Relaxed crystal structures

In15SbO24 (R3), relaxed in HSE06:
{"group": "R3", "cell": {"a": 14.422, "c": 8.778}, "sites": [["Sb", "3a", 0, 0, -0.0105], ["In", "9b", 0.5006, 0.0013, 0], ["In", "9b", 0.8955, 0.0716, 0.3566], ["In", "9b", 0.1068, 0.9269, 0.6425], ["In", "9b", 0.7685, 0.7602, 0.9755], ["In", "9b", 0.2302, 0.2422, 0.0226], ["O", "9b", 0.1939, 0.3453, 0.5793], ["O", "9b", 0.8081, 0.661, 0.4239], ["O", "9b", 0.7295, -0.0007, 0.2633], ["O", "9b", 0.2745, 0.0015, 0.7324], ["O", "9b", 0.901, 0.0631, 0.6101], ["O", "9b", 0.1002, 0.9357, 0.3914], ["O", "9b", 0.8278, 0.9194, 0.8801], ["O", "9b", 0.1479, 0.0696, 0.1146]]}

In15IrO24 (R-3), relaxed in HSE06:
{"group": "R-3", "cell": {"a": 14.313, "c": 8.716}, "sites": [["Ir", "3a", 0, 0, 0], ["In", "9e", 0.5, 0, 0], ["In", "18f", 0.8949, 0.0708, 0.3531], ["In", "18f", 0.7746, 0.7615, 0.9796], ["O", "18f", 0.1939, 0.3413, 0.5802], ["O", "18f", 0.7294, 0.001, 0.2622], ["O", "18f", 0.899, 0.0632, 0.6087], ["O", "18f", 0.1476, 0.0717, 0.1119]]}

In15IrO24 (C2), relaxed in HSE06:
{"group": "I2", "cell": {"a": 10.136, "b": 10.038, "c": 10.154, "beta": 90.51}, "sites": [["Ir", "2a", 0, 0.2898, 0], ["In", "2a", 0, 0.784, 0], ["In", "2b", 0.5, 0.2161, 0], ["In", "2b", 0.5, 0.7166, 0], ["In", "4c", 0.7494, 0.2489, 0.2846], ["In", "4c", 0.7501, 0.2523, 0.7838], ["In", "4c", 0.0341, 0.0048, 0.2485], ["In", "4c", 0.5334, -0.0028, 0.2509], ["In", "4c", 0.7523, 0.0049, 0.0012], ["In", "4c", 0.7501, -0.002, 0.4975], ["O", "4c", 0.3801, 0.0936, 0.1424], ["O", "4c", 0.117, 0.9059, 0.8608], ["O", "4c", 0.889, 0.4064, 0.873], ["O", "4c", 0.6186, 0.5931, 0.1395], ["O", "4c", 0.89, 0.6318, 0.0969], ["O", "4c", 0.61, 0.3679, 0.9031], ["O", "4c", 0.3888, 0.8686, 0.9041], ["O", "4c", 0.1079, 0.1431, 0.0968], ["O", "4c", 0.8449, 0.142, 0.6309], ["O", "4c", 0.1514, 0.3468, 0.8696], ["O", "4c", 0.1548, 0.8646, 0.1323], ["O", "4c", 0.3487, 0.1397, 0.8676]]}

PbIn15O24 (R-3), relaxed in HSE06:
{"group": "R-3", "cell": {"a": 14.418, "c": 17.622}, "sites": [["Pb", "3a", 0, 0, 0], ["Pb", "3b", 0, 0, 0.5], ["In", "9e", 0.5, 0, 0], ["In", "9d", 0.5, 0, 0.5], ["In", "18f", 0.8932, 0.0732, 0.8225], ["In", "18f", 0.8943, 0.0717, 0.3191], ["In", "18f", 0.7676, 0.7587, 0.0118], ["In", "18f", 0.7699, 0.76, 0.5126], ["O", "18f", 0.192, 0.3388, 0.7126], ["O", "18f", 0.1937, 0.3459, 0.2108], ["O", "18f", 0.7241, -0.0018, 0.8669], ["O", "18f", 0.7296, -0.0009, 0.3667], ["O", "18f", 0.8995, 0.0639, 0.6967], ["O", "18f", 0.9017, 0.0634, 0.1939], ["O", "18f", 0.1745, 0.081, 0.9398], ["O", "18f", 0.1527, 0.0724, 0.4406]]}

PbIn15O24 (P2), relaxed in HSE06:
{"group": "P2", "cell": {"a": 10.189, "b": 10.191, "c": 10.188, "beta": 89.76}, "sites": [["Pb", "1a", 0, 0.2777, 0], ["Pb", "1d", 0.5, 0.7847, 0.5], ["In", "1a", 0, 0.7828, 0], ["In", "1d", 0.5, 0.2848, 0.5], ["In", "1c", 0.5, 0.2147, 0], ["In", "1b", 0, 0.7165, 0.5], ["In", "1c", 0.5, 0.7153, 0], ["In", "1b", 0, 0.2167, 0.5], ["In", "2e", 0.7494, 0.251, 0.2837], ["In", "2e", 0.2482, 0.7475, 0.787], ["In", "2e", 0.7473, 0.2488, 0.7801], ["In", "2e", 0.2476, 0.7469, 0.2833], ["In", "2e", 0.0344, -0.0036, 0.252], ["In", "2e", 0.5315, 0.4969, 0.7526], ["In", "2e", 0.5373, 0.0019, 0.2479], ["In", "2e", 0.0338, 0.5009, 0.7499], ["In", "2e", 0.7474, -0.0047, -0.0031], ["In", "2e", 0.2475, 0.4977, 0.5009], ["In", "2e", 0.7522, 0.0026, 0.4984], ["In", "2e", 0.2506, 0.5005, 0.0034], ["O", "2e", 0.3871, 0.0939, 0.1413], ["O", "2e", 0.8826, 0.5975, 0.6359], ["O", "2e", 0.1179, 0.9036, 0.8606], ["O", "2e", 0.6173, 0.4054, 0.362], ["O", "2e", 0.8711, 0.4111, 0.845], ["O", "2e", 0.3843, 0.9037, 0.3617], ["O", "2e", 0.6172, 0.5969, 0.1382], ["O", "2e", 0.1171, 0.0955, 0.6422], ["O", "2e", 0.8901, 0.6322, 0.0938], ["O", "2e", 0.3898, 0.1318, 0.5961], ["O", "2e", 0.6079, 0.3657, 0.9034], ["O", "2e", 0.1123, 0.8682, 0.406], ["O", "2e", 0.3898, 0.8663, 0.9038], ["O", "2e", 0.8905, 0.3671, 0.4053], ["O", "2e", 0.1227, 0.1196, 0.1079], ["O", "2e", 0.6096, 0.6332, 0.594], ["O", "2e", 0.8443, 0.1408, 0.6271], ["O", "2e", 0.3485, 0.6388, 0.1352], ["O", "2e", 0.1669, 0.3732, 0.8594], ["O", "2e", 0.6546, 0.8594, 0.3677], ["O", "2e", 0.1544, 0.8525, 0.1328], ["O", "2e", 0.6521, 0.3618, 0.631], ["O", "2e", 0.3423, 0.1387, 0.8693], ["O", "2e", 0.8452, 0.6409, 0.3669]]}

PbIn15O24 (P-1), relaxed in HSE06:
{"group": "P-1", "cell": {"a": 10.187, "b": 10.187, "c": 10.19, "alpha": 90.07, "beta": 90.18, "gamma": 90.18}, "sites": [["Pb", "1a", 0, 0, 0], ["Pb", "1e", 0.5, 0.5, 0], ["In", "1b", 0, 0, 0.5], ["In", "1c", 0, 0.5, 0], ["In", "1d", 0.5, 0, 0], ["In", "1f", 0.5, 0, 0.5], ["In", "1g", 0, 0.5, 0.5], ["In", "1h", 0.5, 0.5, 0.5], ["In", "2i", 0.2841, -0.0022, 0.2524], ["In", "2i", 0.7795, 0.0039, 0.2539], ["In", "2i", 0.7864, 0.5006, 0.7496], ["In", "2i", 0.2823, 0.5004, 0.7466], ["In", "2i", 0.2485, 0.2826, -0.0011], ["In", "2i", 0.2519, 0.7811, 0.0046], ["In", "2i", 0.7515, 0.785, 0.5015], ["In", "2i", 0.7504, 0.2841, 0.5015], ["In", "2i", -0.0018, 0.2511, 0.2852], ["In", "2i", 0.0036, 0.2525, 0.7785], ["In", "2i", 0.5012, 0.7539, 0.7824], ["In", "2i", 0.5002, 0.7512, 0.2864], ["O", "2i", 0.0961, 0.1396, 0.6268], ["O", "2i", 0.6273, 0.097, 0.1392], ["O", "2i", 0.1399, 0.6269, 0.0957], ["O", "2i", 0.5939, 0.6374, 0.1329], ["O", "2i", 0.1331, 0.5951, 0.6372], ["O", "2i", 0.638, 0.1337, 0.5943], ["O", "2i", 0.4094, 0.8591, 0.1325], ["O", "2i", 0.1334, 0.4086, 0.8596], ["O", "2i", 0.8593, 0.1324, 0.409], ["O", "2i", 0.9054, 0.3626, 0.6317], ["O", "2i", 0.6314, 0.9053, 0.3627], ["O", "2i", 0.363, 0.631, 0.9059], ["O", "2i", 0.9026, 0.6432, 0.8686], ["O", "2i", 0.8693, 0.9036, 0.6435], ["O", "2i", 0.6434, 0.8683, 0.9029], ["O", "2i", 0.4033, 0.1392, 0.3685], ["O", "2i", 0.3684, 0.4047, 0.1389], ["O", "2i", 0.1398, 0.3679, 0.404], ["O", "2i", 0.5951, 0.3604, 0.3662], ["O", "2i", 0.3673, 0.5944, 0.3601], ["O", "2i", 0.3604, 0.3669, 0.5959], ["O", "2i", 0.1135, 0.8454, 0.8593], ["O", "2i", 0.8593, 0.1134, 0.8455], ["O", "2i", 0.846, 0.8599, 0.1142]]}

AuIn15O24 (C2), relaxed in HSE06:
{"group": "I2", "cell": {"a": 10.114, "b": 10.184, "c": 10.178, "beta": 91.38}, "sites": [["Au", "2a", 0, 0.2659, 0], ["In", "2a", 0, 0.7869, 0], ["In", "2b", 0.5, 0.2158, 0], ["In", "2b", 0.5, 0.7155, 0], ["In", "4c", 0.7455, 0.2516, 0.2867], ["In", "4c", 0.7487, 0.2493, 0.784], ["In", "4c", 0.0322, 0.0004, 0.2522], ["In", "4c", 0.538, -0.0031, 0.2514], ["In", "4c", 0.7472, -0.0007, -0.0003], ["In", "4c", 0.7501, 0, 0.4973], ["O", "4c", 0.3809, 0.0924, 0.1468], ["O", "4c", 0.1135, 0.9077, 0.866], ["O", "4c", 0.8947, 0.3924, 0.878], ["O", "4c", 0.6154, 0.5993, 0.1393], ["O", "4c", 0.8916, 0.6372, 0.0958], ["O", "4c", 0.6103, 0.3652, 0.9034], ["O", "4c", 0.3897, 0.8678, 0.9094], ["O", "4c", 0.1075, 0.133, 0.0954], ["O", "4c", 0.8415, 0.137, 0.6339], ["O", "4c", 0.1798, 0.3789, 0.849], ["O", "4c", 0.1584, 0.8656, 0.1356], ["O", "4c", 0.3467, 0.139, 0.8706]]}

In15RhO24 (C2), relaxed in HSE06:
{"group": "I2", "cell": {"a": 10.118, "b": 10.043, "c": 10.142, "beta": 90.62}, "sites": [["Rh", "2a", 0, 0.2895, 0], ["In", "2a", 0, 0.784, 0], ["In", "2b", 0.5, 0.2163, 0], ["In", "2b", 0.5, 0.7164, 0], ["In", "4c", 0.7496, 0.2492, 0.2843], ["In", "4c", 0.7513, 0.2527, 0.7847], ["In", "4c", 0.0342, 0.0048, 0.2484], ["In", "4c", 0.5333, -0.0029, 0.2509], ["In", "4c", 0.7526, 0.005, 0.0013], ["In", "4c", 0.7495, -0.002, 0.4974], ["O", "4c", 0.3796, 0.094, 0.1425], ["O", "4c", 0.117, 0.9057, 0.8605], ["O", "4c", 0.8896, 0.4062, 0.8732], ["O", "4c", 0.6187, 0.5931, 0.1394], ["O", "4c", 0.8901, 0.6321, 0.097], ["O", "4c", 0.6103, 0.368, 0.9034], ["O", "4c", 0.389, 0.8687, 0.9043], ["O", "4c", 0.1063, 0.1429, 0.0955], ["O", "4c", 0.8447, 0.142, 0.6314], ["O", "4c", 0.1508, 0.3474, 0.8696], ["O", "4c", 0.1553, 0.8647, 0.1326], ["O", "4c", 0.3485, 0.1396, 0.8676]]}

In29Ir3O48 (R-3), relaxed in HSE06:
{"group": "R-3", "cell": {"a": 14.248, "c": 17.5}, "sites": [["In", "3a", 0, 0, 0], ["In", "3b", 0, 0, 0.5], ["Ir", "9e", 0.5, 0, 0], ["In", "9d", 0.5, 0, 0.5], ["In", "18f", 0.8937, 0.0733, 0.8212], ["In", "18f", 0.8951, 0.0728, 0.3221], ["In", "18f", 0.7698, 0.7597, 0.0117], ["In", "18f", 0.7719, 0.7619, 0.5113], ["O", "18f", 0.1927, 0.3425, 0.7105], ["O", "18f", 0.1921, 0.3439, 0.2158], ["O", "18f", 0.7265, -0.0004, 0.8678], ["O", "18f", 0.7263, -0.0063, 0.3661], ["O", "18f", 0.8973, 0.068, 0.695], ["O", "18f", 0.9017, 0.0645, 0.1965], ["O", "18f", 0.1561, 0.0729, 0.9408], ["O", "18f", 0.1554, 0.0732, 0.4413]]}

PbIn15O24 (P1), relaxed in HSE06:
{"group": "P1", "cell": {"a": 10.191, "b": 10.182, "c": 10.19, "alpha": 90.27, "beta": 89.96, "gamma": 89.96}, "sites": [["Pb", "1a", 0.0009, 0.0032, -0.001], ["Pb", "1a", 0.7742, 0.0012, 0.2548], ["In", "1a", 0.5003, 0.5017, -0.0001], ["In", "1a", 0.001, -0.0029, 0.5014], ["In", "1a", -0.0006, 0.5003, 0.0006], ["In", "1a", 0.4949, 0.0035, -0.0032], ["In", "1a", 0.4948, -0.0032, 0.5034], ["In", "1a", -0.0004, 0.4999, 0.4995], ["In", "1a", 0.5002, 0.4985, 0.5001], ["In", "1a", 0.2846, 0.0013, 0.2514], ["In", "1a", 0.7132, -0.0011, 0.7485], ["In", "1a", 0.2172, -0.0009, 0.7474], ["In", "1a", 0.7841, 0.4999, 0.7495], ["In", "1a", 0.2164, 0.5002, 0.2508], ["In", "1a", 0.2841, 0.4995, 0.7496], ["In", "1a", 0.7159, 0.5007, 0.2504], ["In", "1a", 0.2497, 0.2875, 0.0003], ["In", "1a", 0.749, 0.7144, -0.0022], ["In", "1a", 0.2516, 0.7833, 0.0017], ["In", "1a", 0.7454, 0.222, -0.0041], ["In", "1a", 0.7476, 0.7791, 0.5034], ["In", "1a", 0.2496, 0.2154, 0.4995], ["In", "1a", 0.7502, 0.2848, 0.5005], ["In", "1a", 0.2488, 0.7142, 0.5016], ["In", "1a", 0.0025, 0.2519, 0.2857], ["In", "1a", -0.0019, 0.7487, 0.7157], ["In", "1a", 0, 0.2527, 0.7806], ["In", "1a", 0.0001, 0.7468, 0.2184], ["In", "1a", 0.4996, 0.7492, 0.7856], ["In", "1a", 0.4958, 0.2536, 0.2157], ["In", "1a", 0.4953, 0.7468, 0.2851], ["In", "1a", 0.5003, 0.2507, 0.7136], ["O", "1a", 0.0977, 0.139, 0.6339], ["O", "1a", 0.9098, 0.846, 0.378], ["O", "1a", 0.6194, 0.109, 0.1266], ["O", "1a", 0.3654, 0.9044, 0.8604], ["O", "1a", 0.14, 0.6343, 0.096], ["O", "1a", 0.8602, 0.3682, 0.9018], ["O", "1a", 0.595, 0.6426, 0.1324], ["O", "1a", 0.4043, 0.3609, 0.8673], ["O", "1a", 0.1318, 0.5946, 0.6406], ["O", "1a", 0.8677, 0.4062, 0.3595], ["O", "1a", 0.6387, 0.1308, 0.592], ["O", "1a", 0.3519, 0.8669, 0.4052], ["O", "1a", 0.4028, 0.8617, 0.1332], ["O", "1a", 0.5957, 0.1406, 0.8617], ["O", "1a", 0.1326, 0.404, 0.8605], ["O", "1a", 0.8666, 0.5958, 0.1393], ["O", "1a", 0.8732, 0.141, 0.4162], ["O", "1a", 0.1389, 0.8658, 0.5992], ["O", "1a", 0.9051, 0.362, 0.6321], ["O", "1a", 0.0977, 0.6365, 0.3678], ["O", "1a", 0.619, 0.8922, 0.3728], ["O", "1a", 0.3671, 0.0955, 0.6402], ["O", "1a", 0.3602, 0.6326, 0.9047], ["O", "1a", 0.6402, 0.3741, 0.0944], ["O", "1a", 0.9055, 0.6382, 0.867], ["O", "1a", 0.0973, 0.364, 0.1335], ["O", "1a", 0.8663, 0.9031, 0.6423], ["O", "1a", 0.1327, 0.0943, 0.3606], ["O", "1a", 0.6381, 0.8688, 0.9074], ["O", "1a", 0.3516, 0.1337, 0.0951], ["O", "1a", 0.4045, 0.1394, 0.3677], ["O", "1a", 0.5938, 0.8585, 0.6372], ["O", "1a", 0.3681, 0.407, 0.1393], ["O", "1a", 0.6323, 0.5957, 0.8595], ["O", "1a", 0.1412, 0.3673, 0.4053], ["O", "1a", 0.8595, 0.6305, 0.5974], ["O", "1a", 0.5957, 0.3584, 0.3671], ["O", "1a", 0.4037, 0.6386, 0.6333], ["O", "1a", 0.3678, 0.5938, 0.3615], ["O", "1a", 0.6327, 0.4039, 0.6397], ["O", "1a", 0.3604, 0.3667, 0.5954], ["O", "1a", 0.6395, 0.6273, 0.4056], ["O", "1a", 0.0964, 0.8613, 0.8679], ["O", "1a", 0.9126, 0.1547, 0.1196], ["O", "1a", 0.8675, 0.096, 0.8576], ["O", "1a", 0.1319, 0.9069, 0.1395], ["O", "1a", 0.873, 0.8602, 0.0821], ["O", "1a", 0.1395, 0.1329, 0.9025]]}

PbIn15O24 (P1), no spin, relaxed in HSE06:
{"group": "P1", "cell": {"a": 10.188, "b": 10.181, "c": 10.187, "alpha": 90.1, "beta": 90.15, "gamma": 90.14}, "sites": [["Pb", "1a", 0.0054, 0.0011, 0.9967], ["Pb", "1a", 0.7799, 0.0039, 0.2535], ["In", "1a", 0.4998, 0.4995, -0.0005], ["In", "1a", 0.0024, -0.0003, 0.5018], ["In", "1a", 0.0004, 0.5002, -0.0006], ["In", "1a", 0.4985, -0.0007, -0.002], ["In", "1a", 0.4986, 0.0007, 0.5018], ["In", "1a", 0.0005, 0.5001, 0.5005], ["In", "1a", 0.4998, 0.5004, 0.5002], ["In", "1a", 0.2852, -0.0024, 0.2516], ["In", "1a", 0.716, 0.0023, 0.7484], ["In", "1a", 0.222, -0.0032, 0.7459], ["In", "1a", 0.7847, 0.5023, 0.751], ["In", "1a", 0.2155, 0.4981, 0.2488], ["In", "1a", 0.2848, 0.5013, 0.7494], ["In", "1a", 0.7158, 0.4985, 0.2501], ["In", "1a", 0.252, 0.285, -0.0028], ["In", "1a", 0.7473, 0.7139, 0.0012], ["In", "1a", 0.2542, 0.7783, 0.003], ["In", "1a", 0.746, 0.2228, -0.0067], ["In", "1a", 0.7506, 0.7828, 0.5048], ["In", "1a", 0.2495, 0.2163, 0.4982], ["In", "1a", 0.7484, 0.2867, 0.5024], ["In", "1a", 0.2511, 0.715, 0.4989], ["In", "1a", 0, 0.2537, 0.2856], ["In", "1a", 0.0031, 0.7481, 0.7157], ["In", "1a", 0.0039, 0.2542, 0.7784], ["In", "1a", -0.001, 0.745, 0.2198], ["In", "1a", 0.5021, 0.7505, 0.7841], ["In", "1a", 0.4961, 0.2508, 0.2161], ["In", "1a", 0.4995, 0.7472, 0.2836], ["In", "1a", 0.4987, 0.2511, 0.7155], ["O", "1a", 0.0966, 0.1406, 0.6266], ["O", "1a", 0.9035, 0.8612, 0.3721], ["O", "1a", 0.6259, 0.0943, 0.1409], ["O", "1a", 0.373, 0.9031, 0.859], ["O", "1a", 0.1402, 0.6263, 0.0957], ["O", "1a", 0.8603, 0.3739, 0.9037], ["O", "1a", 0.5949, 0.6365, 0.1336], ["O", "1a", 0.4053, 0.3622, 0.8661], ["O", "1a", 0.134, 0.595, 0.6378], ["O", "1a", 0.8663, 0.4044, 0.3626], ["O", "1a", 0.6379, 0.1342, 0.5947], ["O", "1a", 0.3643, 0.8659, 0.4051], ["O", "1a", 0.4096, 0.859, 0.1319], ["O", "1a", 0.5912, 0.1407, 0.8682], ["O", "1a", 0.1324, 0.4088, 0.8589], ["O", "1a", 0.8678, 0.5924, 0.1406], ["O", "1a", 0.8584, 0.1313, 0.4099], ["O", "1a", 0.142, 0.8675, 0.5911], ["O", "1a", 0.9046, 0.3629, 0.6313], ["O", "1a", 0.095, 0.6374, 0.3687], ["O", "1a", 0.6322, 0.9058, 0.363], ["O", "1a", 0.3685, 0.0961, 0.6374], ["O", "1a", 0.3632, 0.6314, 0.9045], ["O", "1a", 0.6364, 0.3667, 0.0954], ["O", "1a", 0.9038, 0.6446, 0.8697], ["O", "1a", 0.0956, 0.3556, 0.13], ["O", "1a", 0.87, 0.9037, 0.6427], ["O", "1a", 0.1297, 0.0962, 0.356], ["O", "1a", 0.644, 0.8693, 0.9037], ["O", "1a", 0.3575, 0.1307, 0.0959], ["O", "1a", 0.4035, 0.1392, 0.3676], ["O", "1a", 0.5967, 0.8612, 0.6319], ["O", "1a", 0.367, 0.404, 0.139], ["O", "1a", 0.6323, 0.5959, 0.8604], ["O", "1a", 0.1399, 0.3683, 0.4037], ["O", "1a", 0.8614, 0.6321, 0.5966], ["O", "1a", 0.5946, 0.3607, 0.3674], ["O", "1a", 0.4057, 0.6403, 0.6322], ["O", "1a", 0.3671, 0.5942, 0.3598], ["O", "1a", 0.6324, 0.4062, 0.6403], ["O", "1a", 0.3602, 0.3678, 0.5945], ["O", "1a", 0.6398, 0.634, 0.4049], ["O", "1a", 0.1128, 0.8479, 0.86], ["O", "1a", 0.8834, 0.1553, 0.1435], ["O", "1a", 0.86, 0.1138, 0.8466], ["O", "1a", 0.1414, 0.8857, 0.1538], ["O", "1a", 0.8444, 0.8602, 0.1145], ["O", "1a", 0.1544, 0.1404, 0.8861]]}
